Relaxed crystal structures

WB26N27 (Cm), relaxed in r2SCAN+rVV10:
{"group": "Cm", "cell": {"a": 13.04, "b": 7.539, "c": 10.734, "beta": 113.53}, "sites": [["W", "2a", 0, 0, 0], ["B", "2a", 0.0439, 0, 0.4737], ["B", "2a", 0.0461, 0, 0.8178], ["B", "2a", 0.3712, 0, 0.8], ["B", "2a", 0.3775, 0, 0.4748], ["B", "2a", 0.385, 0, 0.1599], ["B", "2a", 0.7068, 0, 0.809], ["B", "2a", 0.7103, 0, 0.4733], ["B", "2a", 0.7143, 0, 0.1456], ["B", "4b", 0.0404, 0.3348, 0.8057], ["B", "4b", 0.0442, 0.3333, 0.4749], ["B", "4b", 0.0456, 0.3372, 0.1427], ["B", "4b", 0.2065, 0.1654, 0.8045], ["B", "4b", 0.2102, 0.1665, 0.4731], ["B", "4b", 0.2149, 0.1667, 0.1452], ["B", "4b", 0.3709, 0.3293, 0.8], ["B", "4b", 0.3772, 0.3333, 0.4739], ["B", "4b", 0.3787, 0.3308, 0.1422], ["N", "2a", 0.1535, 0, 0.8068], ["N", "2a", 0.1546, 0, 0.4727], ["N", "2a", 0.1588, 0, 0.1255], ["N", "2a", 0.4839, 0, 0.804], ["N", "2a", 0.4891, 0, 0.4764], ["N", "2a", 0.4964, 0, 0.1606], ["N", "2a", 0.8182, 0, 0.8066], ["N", "2a", 0.8215, 0, 0.4736], ["N", "2a", 0.8243, 0, 0.1422], ["N", "4b", 0.152, 0.3333, 0.8082], ["N", "4b", 0.1551, 0.3333, 0.4742], ["N", "4b", 0.1573, 0.3337, 0.1425], ["N", "4b", 0.3151, 0.1652, 0.7984], ["N", "4b", 0.3218, 0.1667, 0.4743], ["N", "4b", 0.3295, 0.1667, 0.1595], ["N", "4b", 0.478, 0.3182, 0.1165], ["N", "4b", 0.4825, 0.3322, 0.8015], ["N", "4b", 0.4886, 0.3333, 0.4747]]}

ReB26N27 (Cm), relaxed in r2SCAN+rVV10:
{"group": "Cm", "cell": {"a": 13.043, "b": 7.531, "c": 11.343, "beta": 120.77}, "sites": [["Re", "2a", 0, 0, 0], ["B", "2a", 0.0304, 0, 0.8139], ["B", "2a", 0.1018, 0, 0.4791], ["B", "2a", 0.3605, 0, 0.8127], ["B", "2a", 0.4058, 0, 0.1628], ["B", "2a", 0.436, 0, 0.4812], ["B", "2a", 0.6938, 0, 0.8136], ["B", "2a", 0.7332, 0, 0.1495], ["B", "2a", 0.7685, 0, 0.4793], ["B", "4b", 0.0287, 0.335, 0.8136], ["B", "4b", 0.0642, 0.3356, 0.1457], ["B", "4b", 0.1025, 0.3333, 0.4808], ["B", "4b", 0.1949, 0.1657, 0.8129], ["B", "4b", 0.2329, 0.1669, 0.1457], ["B", "4b", 0.2683, 0.1666, 0.479], ["B", "4b", 0.3606, 0.3303, 0.8138], ["B", "4b", 0.3973, 0.3313, 0.1457], ["B", "4b", 0.4354, 0.3333, 0.4796], ["N", "2a", 0.1399, 0, 0.8122], ["N", "2a", 0.173, 0, 0.12], ["N", "2a", 0.2127, 0, 0.4787], ["N", "2a", 0.4729, 0, 0.8143], ["N", "2a", 0.517, 0, 0.163], ["N", "2a", 0.5479, 0, 0.483], ["N", "2a", 0.8032, 0, 0.808], ["N", "2a", 0.8427, 0, 0.1458], ["N", "2a", 0.8796, 0, 0.4793], ["N", "4b", 0.0468, 0.1667, 0.4803], ["N", "4b", 0.1397, 0.3333, 0.8145], ["N", "4b", 0.176, 0.3333, 0.1458], ["N", "4b", 0.2133, 0.3333, 0.4801], ["N", "4b", 0.3047, 0.1648, 0.812], ["N", "4b", 0.3503, 0.1667, 0.1631], ["N", "4b", 0.3803, 0.1666, 0.4808], ["N", "4b", 0.4703, 0.3329, 0.808], ["N", "4b", 0.4936, 0.3206, 0.12]]}

AuB26N27 (Cm), relaxed in r2SCAN+rVV10:
{"group": "Cm", "cell": {"a": 13.042, "b": 7.529, "c": 11.752, "beta": 119.55}, "sites": [["Au", "2a", 0, 0, 0], ["B", "2a", 0.0159, 0, 0.781], ["B", "2a", 0.0944, 0, 0.4617], ["B", "2a", 0.3474, 0, 0.7815], ["B", "2a", 0.3975, 0, 0.1443], ["B", "2a", 0.4281, 0, 0.4629], ["B", "2a", 0.6803, 0, 0.7809], ["B", "2a", 0.7376, 0, 0.1593], ["B", "2a", 0.7615, 0, 0.4628], ["B", "4b", 0.0141, 0.3337, 0.7809], ["B", "4b", 0.0654, 0.3351, 0.148], ["B", "4b", 0.0949, 0.3332, 0.4631], ["B", "4b", 0.181, 0.1664, 0.7815], ["B", "4b", 0.2336, 0.167, 0.1479], ["B", "4b", 0.261, 0.1665, 0.4618], ["B", "4b", 0.3463, 0.3304, 0.781], ["B", "4b", 0.3986, 0.3319, 0.1481], ["B", "4b", 0.4282, 0.3333, 0.4629], ["N", "2a", 0.237, 0, 0.7828], ["N", "2a", 0.2866, 0, 0.1435], ["N", "2a", 0.3171, 0, 0.4629], ["N", "2a", 0.57, 0, 0.7821], ["N", "2a", 0.6266, 0, 0.1592], ["N", "2a", 0.651, 0, 0.4644], ["N", "2a", 0.9028, 0, 0.7808], ["N", "2a", 0.941, 0, 0.1382], ["N", "2a", 0.9841, 0, 0.4636], ["N", "4b", 0.0695, 0.1671, 0.7805], ["N", "4b", 0.1216, 0.1811, 0.1378], ["N", "4b", 0.1504, 0.1667, 0.4629], ["N", "4b", 0.2356, 0.3332, 0.7804], ["N", "4b", 0.293, 0.3335, 0.1591], ["N", "4b", 0.3175, 0.3333, 0.464], ["N", "4b", 0.4027, 0.1661, 0.7804], ["N", "4b", 0.4525, 0.1657, 0.1437], ["N", "4b", 0.4842, 0.1666, 0.4639]]}

RuB26N27 (Cm), relaxed in r2SCAN+rVV10:
{"group": "Cm", "cell": {"a": 13.035, "b": 7.526, "c": 11.341, "beta": 120.7}, "sites": [["Ru", "2a", 0, 0, 0], ["B", "2a", 0.0257, 0, 0.8039], ["B", "2a", 0.0993, 0, 0.4727], ["B", "2a", 0.3572, 0, 0.8043], ["B", "2a", 0.4033, 0, 0.1574], ["B", "2a", 0.4334, 0, 0.4747], ["B", "2a", 0.6913, 0, 0.8077], ["B", "2a", 0.7287, 0, 0.1397], ["B", "2a", 0.7659, 0, 0.473], ["B", "4b", 0.0262, 0.3349, 0.8077], ["B", "4b", 0.0617, 0.335, 0.1399], ["B", "4b", 0.0999, 0.3333, 0.4743], ["B", "4b", 0.191, 0.1663, 0.8044], ["B", "4b", 0.2299, 0.1668, 0.1399], ["B", "4b", 0.2659, 0.1665, 0.4729], ["B", "4b", 0.3564, 0.3308, 0.8039], ["B", "4b", 0.3949, 0.3318, 0.1398], ["B", "4b", 0.4328, 0.3333, 0.4731], ["N", "2a", 0.1353, 0, 0.8027], ["N", "2a", 0.1719, 0, 0.1181], ["N", "2a", 0.2106, 0, 0.4734], ["N", "2a", 0.47, 0, 0.8074], ["N", "2a", 0.5143, 0, 0.1572], ["N", "2a", 0.5455, 0, 0.4768], ["N", "2a", 0.8018, 0, 0.8043], ["N", "2a", 0.8384, 0, 0.1368], ["N", "2a", 0.8772, 0, 0.4733], ["N", "4b", 0.0443, 0.1667, 0.4741], ["N", "4b", 0.1367, 0.3333, 0.8075], ["N", "4b", 0.172, 0.3336, 0.1369], ["N", "4b", 0.2111, 0.3333, 0.4744], ["N", "4b", 0.3009, 0.1656, 0.8027], ["N", "4b", 0.3476, 0.1667, 0.1572], ["N", "4b", 0.3779, 0.1667, 0.4748], ["N", "4b", 0.4686, 0.3331, 0.8042], ["N", "4b", 0.4927, 0.3208, 0.1181]]}

PdB26N27 (P1), relaxed in r2SCAN+rVV10:
{"group": "P1", "cell": {"a": 7.531, "b": 7.518, "c": 10.708, "alpha": 103.53, "beta": 98.09, "gamma": 119.94}, "sites": [["Pd", "1a", 0.6073, 0.2576, 0.2029], ["B", "1a", 0.3333, 0.0005, 0.3425], ["B", "1a", 0.3815, -0.0338, 0.6665], ["B", "1a", 0.3195, 0.3799, -0.0027], ["B", "1a", 0.3333, 0.3338, 0.3425], ["B", "1a", 0.382, 0.3, 0.6673], ["B", "1a", 0.3195, 0.7106, -0.0027], ["B", "1a", 0.3328, 0.6642, 0.3345], ["B", "1a", 0.3814, 0.6325, 0.6664], ["B", "1a", 0.6523, 0.0415, -0.0109], ["B", "1a", 0.6665, -0.0021, 0.3382], ["B", "1a", 0.7147, -0.0342, 0.6658], ["B", "1a", 0.6523, 0.3763, -0.0109], ["B", "1a", 0.314, 0.0404, -0.0091], ["B", "1a", 0.7148, 0.2995, 0.6661], ["B", "1a", 0.6526, 0.7108, -0.0055], ["B", "1a", 0.6665, 0.6667, 0.3383], ["B", "1a", 0.7148, 0.6324, 0.6662], ["B", "1a", -0.0159, 0.0423, -0.0086], ["B", "1a", 0.0076, 0.0083, 0.3545], ["B", "1a", 0.0485, -0.0334, 0.6674], ["B", "1a", -0.015, 0.3756, -0.0099], ["B", "1a", 0.0026, 0.3329, 0.3377], ["B", "1a", 0.0485, 0.2998, 0.6672], ["B", "1a", -0.016, 0.7087, -0.0088], ["B", "1a", 0.0026, 0.6674, 0.3378], ["B", "1a", 0.0479, 0.6326, 0.6667], ["N", "1a", 0.0969, 0.266, -0.0062], ["N", "1a", 0.118, 0.2304, 0.3544], ["N", "1a", 0.1608, 0.19, 0.6694], ["N", "1a", 0.0969, 0.5996, -0.0063], ["N", "1a", 0.1106, 0.5524, 0.3323], ["N", "1a", 0.1601, 0.5226, 0.668], ["N", "1a", 0.0933, 0.9295, -0.0106], ["N", "1a", 0.1181, 0.8965, 0.3545], ["N", "1a", 0.1603, 0.8561, 0.6684], ["N", "1a", 0.4316, 0.2674, -0.0036], ["N", "1a", 0.424, 0.21, 0.3351], ["N", "1a", 0.4934, 0.1892, 0.668], ["N", "1a", 0.4321, 0.6018, -0.0019], ["N", "1a", 0.4424, 0.5523, 0.334], ["N", "1a", 0.4934, 0.5224, 0.6678], ["N", "1a", 0.4315, 0.9345, -0.0037], ["N", "1a", 0.4424, 0.8853, 0.3339], ["N", "1a", 0.4927, 0.855, 0.6666], ["N", "1a", 0.7596, 0.2604, -0.0172], ["N", "1a", 0.7807, 0.2046, 0.3225], ["N", "1a", 0.8263, 0.1886, 0.6668], ["N", "1a", 0.7624, 0.5983, -0.0084], ["N", "1a", 0.7807, 0.5637, 0.3226], ["N", "1a", 0.8268, 0.5226, 0.6681], ["N", "1a", 0.7624, 0.9312, -0.0084], ["N", "1a", 0.7849, 0.8963, 0.3527], ["N", "1a", 0.8263, 0.8553, 0.6671]]}

PtB26N27 (P1), relaxed in r2SCAN+rVV10:
{"group": "P1", "cell": {"a": 7.517, "b": 7.531, "c": 10.771, "alpha": 98.62, "beta": 103.45, "gamma": 119.94}, "sites": [["Pt", "1a", 0.4589, 0.0535, 0.1344], ["B", "1a", 0.3337, -0.0017, 0.342], ["B", "1a", 0.3044, 0.0549, 0.6683], ["B", "1a", 0.3838, 0.3317, -0.0087], ["B", "1a", 0.329, 0.3316, 0.3327], ["B", "1a", 0.3034, 0.3874, 0.6663], ["B", "1a", 0.3823, 0.6599, -0.0083], ["B", "1a", 0.3362, 0.6681, 0.3446], ["B", "1a", 0.3044, 0.7218, 0.6681], ["B", "1a", 0.7177, -0.0036, -0.0078], ["B", "1a", 0.6671, -0.0017, 0.342], ["B", "1a", 0.6369, 0.0542, 0.6668], ["B", "1a", 0.7168, 0.3317, -0.0087], ["B", "1a", 0.6691, 0.338, 0.3385], ["B", "1a", 0.6371, 0.3877, 0.6669], ["B", "1a", 0.7054, 0.6538, -0.0266], ["B", "1a", 0.668, 0.668, 0.3405], ["B", "1a", 0.6372, 0.7212, 0.667], ["B", "1a", 0.0483, -0.0036, -0.0078], ["B", "1a", -0.002, -0.002, 0.3352], ["B", "1a", -0.0298, 0.0542, 0.6667], ["B", "1a", 0.0514, 0.3306, -0.0038], ["B", "1a", -0.001, 0.3317, 0.3327], ["B", "1a", -0.0298, 0.3876, 0.6667], ["B", "1a", 0.0468, 0.6599, -0.0083], ["B", "1a", 0.0016, 0.668, 0.3406], ["B", "1a", -0.0288, 0.7218, 0.6681], ["N", "1a", 0.164, 0.2215, -0.0019], ["N", "1a", 0.1071, 0.2186, 0.3316], ["N", "1a", 0.08, 0.2753, 0.6645], ["N", "1a", 0.1627, 0.5524, -0.0026], ["N", "1a", 0.1107, 0.555, 0.3387], ["N", "1a", 0.0814, 0.6097, 0.6669], ["N", "1a", 0.1533, 0.884, 0.0097], ["N", "1a", 0.1112, 0.8888, 0.3388], ["N", "1a", 0.0816, 0.9433, 0.6672], ["N", "1a", 0.5129, 0.2464, 0.0068], ["N", "1a", 0.4415, 0.2189, 0.3333], ["N", "1a", 0.4136, 0.2755, 0.6649], ["N", "1a", 0.4831, 0.5431, -0.0266], ["N", "1a", 0.4445, 0.5549, 0.3386], ["N", "1a", 0.4139, 0.6092, 0.6655], ["N", "1a", 0.512, 0.8841, 0.0097], ["N", "1a", 0.4529, 0.8943, 0.3554], ["N", "1a", 0.4151, 0.9434, 0.6675], ["N", "1a", 0.831, 0.2215, -0.0019], ["N", "1a", 0.7742, 0.2189, 0.3334], ["N", "1a", 0.7471, 0.2756, 0.6651], ["N", "1a", 0.817, 0.5431, -0.0266], ["N", "1a", 0.7816, 0.5599, 0.3432], ["N", "1a", 0.7475, 0.6092, 0.6657], ["N", "1a", 0.8172, 0.8766, -0.0254], ["N", "1a", 0.778, 0.8888, 0.3388], ["N", "1a", 0.7476, 0.9427, 0.6659]]}

AgB26N27 (Cm), relaxed in r2SCAN+rVV10:
{"group": "Cm", "cell": {"a": 13.036, "b": 7.528, "c": 11.773, "beta": 119.47}, "sites": [["Ag", "2a", 0, 0, 0], ["B", "2a", 0.0136, 0, 0.7773], ["B", "2a", 0.317, 0, 0.4634], ["B", "2a", 0.3467, 0, 0.7803], ["B", "2a", 0.3983, 0, 0.146], ["B", "2a", 0.6506, 0, 0.4637], ["B", "2a", 0.6797, 0, 0.7797], ["B", "2a", 0.7358, 0, 0.1557], ["B", "2a", 0.9841, 0, 0.4639], ["B", "4b", 0.0133, 0.3337, 0.7797], ["B", "4b", 0.0657, 0.3346, 0.1487], ["B", "4b", 0.1506, 0.1664, 0.4635], ["B", "4b", 0.1803, 0.1664, 0.7804], ["B", "4b", 0.2337, 0.1663, 0.1487], ["B", "4b", 0.3174, 0.3332, 0.464], ["B", "4b", 0.3447, 0.3312, 0.7772], ["B", "4b", 0.3989, 0.3318, 0.1485], ["B", "4b", 0.4839, 0.1667, 0.4635], ["N", "2a", 0.2068, 0, 0.4652], ["N", "2a", 0.2363, 0, 0.7817], ["N", "2a", 0.2877, 0, 0.1457], ["N", "2a", 0.5396, 0, 0.464], ["N", "2a", 0.5695, 0, 0.7813], ["N", "2a", 0.6249, 0, 0.1558], ["N", "2a", 0.8736, 0, 0.4655], ["N", "2a", 0.9009, 0, 0.7769], ["N", "2a", 0.9419, 0, 0.1406], ["N", "4b", 0.0398, 0.1667, 0.4643], ["N", "4b", 0.0687, 0.1669, 0.7792], ["N", "4b", 0.1229, 0.1802, 0.1412], ["N", "4b", 0.2067, 0.3333, 0.4648], ["N", "4b", 0.235, 0.3333, 0.7792], ["N", "4b", 0.2911, 0.3336, 0.1555], ["N", "4b", 0.3731, 0.1666, 0.4643], ["N", "4b", 0.402, 0.1663, 0.7792], ["N", "4b", 0.4533, 0.1658, 0.1456]]}

RhB26N27 (Cm), relaxed in r2SCAN+rVV10:
{"group": "Cm", "cell": {"a": 13.029, "b": 7.522, "c": 11.338, "beta": 120.7}, "sites": [["Rh", "2a", 0, 0, 0], ["B", "2a", 0.0239, 0, 0.8002], ["B", "2a", 0.0985, 0, 0.4708], ["B", "2a", 0.3559, 0, 0.8011], ["B", "2a", 0.4027, 0, 0.156], ["B", "2a", 0.4325, 0, 0.4727], ["B", "2a", 0.6905, 0, 0.806], ["B", "2a", 0.7261, 0, 0.1338], ["B", "2a", 0.7651, 0, 0.4711], ["B", "4b", 0.0254, 0.3349, 0.806], ["B", "4b", 0.061, 0.3346, 0.138], ["B", "4b", 0.099, 0.3333, 0.4723], ["B", "4b", 0.1895, 0.1665, 0.8012], ["B", "4b", 0.2288, 0.1669, 0.138], ["B", "4b", 0.2651, 0.1664, 0.4712], ["B", "4b", 0.3548, 0.3309, 0.8002], ["B", "4b", 0.3941, 0.3322, 0.138], ["B", "4b", 0.4318, 0.3332, 0.4711], ["N", "2a", 0.1335, 0, 0.7992], ["N", "2a", 0.1725, 0, 0.1198], ["N", "2a", 0.2102, 0, 0.4726], ["N", "2a", 0.4689, 0, 0.8051], ["N", "2a", 0.5136, 0, 0.1555], ["N", "2a", 0.5446, 0, 0.4748], ["N", "2a", 0.8014, 0, 0.8034], ["N", "2a", 0.836, 0, 0.1318], ["N", "2a", 0.8764, 0, 0.4715], ["N", "4b", 0.0434, 0.1666, 0.4722], ["N", "4b", 0.1357, 0.3333, 0.8052], ["N", "4b", 0.1699, 0.3338, 0.1318], ["N", "4b", 0.2104, 0.3333, 0.4729], ["N", "4b", 0.2994, 0.1659, 0.7992], ["N", "4b", 0.3468, 0.1667, 0.1554], ["N", "4b", 0.3771, 0.1667, 0.473], ["N", "4b", 0.4682, 0.3332, 0.8033], ["N", "4b", 0.4936, 0.3212, 0.1198]]}

IrB26N27 (Cm), relaxed in r2SCAN+rVV10:
{"group": "Cm", "cell": {"a": 13.031, "b": 7.523, "c": 11.332, "beta": 120.72}, "sites": [["Ir", "2a", 0, 0, 0], ["B", "2a", 0.0281, 0, 0.8089], ["B", "2a", 0.1022, 0, 0.4792], ["B", "2a", 0.3598, 0, 0.8101], ["B", "2a", 0.4067, 0, 0.1653], ["B", "2a", 0.4363, 0, 0.4813], ["B", "2a", 0.6941, 0, 0.8147], ["B", "2a", 0.7295, 0, 0.1414], ["B", "2a", 0.7687, 0, 0.4792], ["B", "4b", 0.0294, 0.3353, 0.8146], ["B", "4b", 0.0641, 0.3347, 0.1454], ["B", "4b", 0.1027, 0.3333, 0.4807], ["B", "4b", 0.1936, 0.1663, 0.8103], ["B", "4b", 0.2322, 0.1666, 0.1453], ["B", "4b", 0.2688, 0.1664, 0.4796], ["B", "4b", 0.3585, 0.3305, 0.8088], ["B", "4b", 0.3975, 0.3319, 0.1453], ["B", "4b", 0.4355, 0.3332, 0.4793], ["N", "2a", 0.1377, 0, 0.8082], ["N", "2a", 0.1745, 0, 0.1246], ["N", "2a", 0.214, 0, 0.481], ["N", "2a", 0.4729, 0, 0.814], ["N", "2a", 0.5177, 0, 0.1647], ["N", "2a", 0.5485, 0, 0.4835], ["N", "2a", 0.8043, 0, 0.81], ["N", "2a", 0.8393, 0, 0.139], ["N", "2a", 0.88, 0, 0.4796], ["N", "4b", 0.0472, 0.1666, 0.4806], ["N", "4b", 0.1396, 0.3333, 0.8141], ["N", "4b", 0.1731, 0.3338, 0.1391], ["N", "4b", 0.2141, 0.3333, 0.4812], ["N", "4b", 0.3033, 0.1656, 0.8082], ["N", "4b", 0.3509, 0.1668, 0.1647], ["N", "4b", 0.3809, 0.1667, 0.4815], ["N", "4b", 0.4712, 0.333, 0.8099], ["N", "4b", 0.4958, 0.3213, 0.1246]]}

WB26N27 (Cm), relaxed in r2SCAN:
{"group": "Cm", "cell": {"a": 13.037, "b": 7.537, "c": 11.156, "beta": 112.43}, "sites": [["W", "2a", 0, 0, 0], ["B", "2a", 0.0442, 0, 0.4756], ["B", "2a", 0.0474, 0, 0.8243], ["B", "2a", 0.3714, 0, 0.8028], ["B", "2a", 0.3776, 0, 0.476], ["B", "2a", 0.3848, 0, 0.1585], ["B", "2a", 0.7072, 0, 0.8126], ["B", "2a", 0.7106, 0, 0.4749], ["B", "2a", 0.7139, 0, 0.1433], ["B", "4b", 0.0409, 0.3348, 0.8095], ["B", "4b", 0.0443, 0.3333, 0.476], ["B", "4b", 0.0448, 0.3373, 0.1395], ["B", "4b", 0.2069, 0.1654, 0.8077], ["B", "4b", 0.2107, 0.1665, 0.4752], ["B", "4b", 0.2139, 0.1665, 0.1414], ["B", "4b", 0.372, 0.3295, 0.8055], ["B", "4b", 0.3774, 0.3333, 0.4753], ["B", "4b", 0.378, 0.3305, 0.1389], ["N", "2a", 0.1541, 0, 0.8108], ["N", "2a", 0.1552, 0, 0.4752], ["N", "2a", 0.1574, 0, 0.1192], ["N", "2a", 0.4841, 0, 0.8068], ["N", "2a", 0.4891, 0, 0.477], ["N", "2a", 0.4963, 0, 0.1594], ["N", "2a", 0.8195, 0, 0.8124], ["N", "2a", 0.8218, 0, 0.4751], ["N", "2a", 0.8239, 0, 0.1395], ["N", "4b", 0.1523, 0.3333, 0.8114], ["N", "4b", 0.1554, 0.3333, 0.4758], ["N", "4b", 0.1568, 0.3336, 0.1398], ["N", "4b", 0.3154, 0.1653, 0.8016], ["N", "4b", 0.3221, 0.1667, 0.4759], ["N", "4b", 0.3291, 0.1667, 0.1579], ["N", "4b", 0.4766, 0.3173, 0.1114], ["N", "4b", 0.4839, 0.3322, 0.8081], ["N", "4b", 0.4888, 0.3333, 0.476]]}
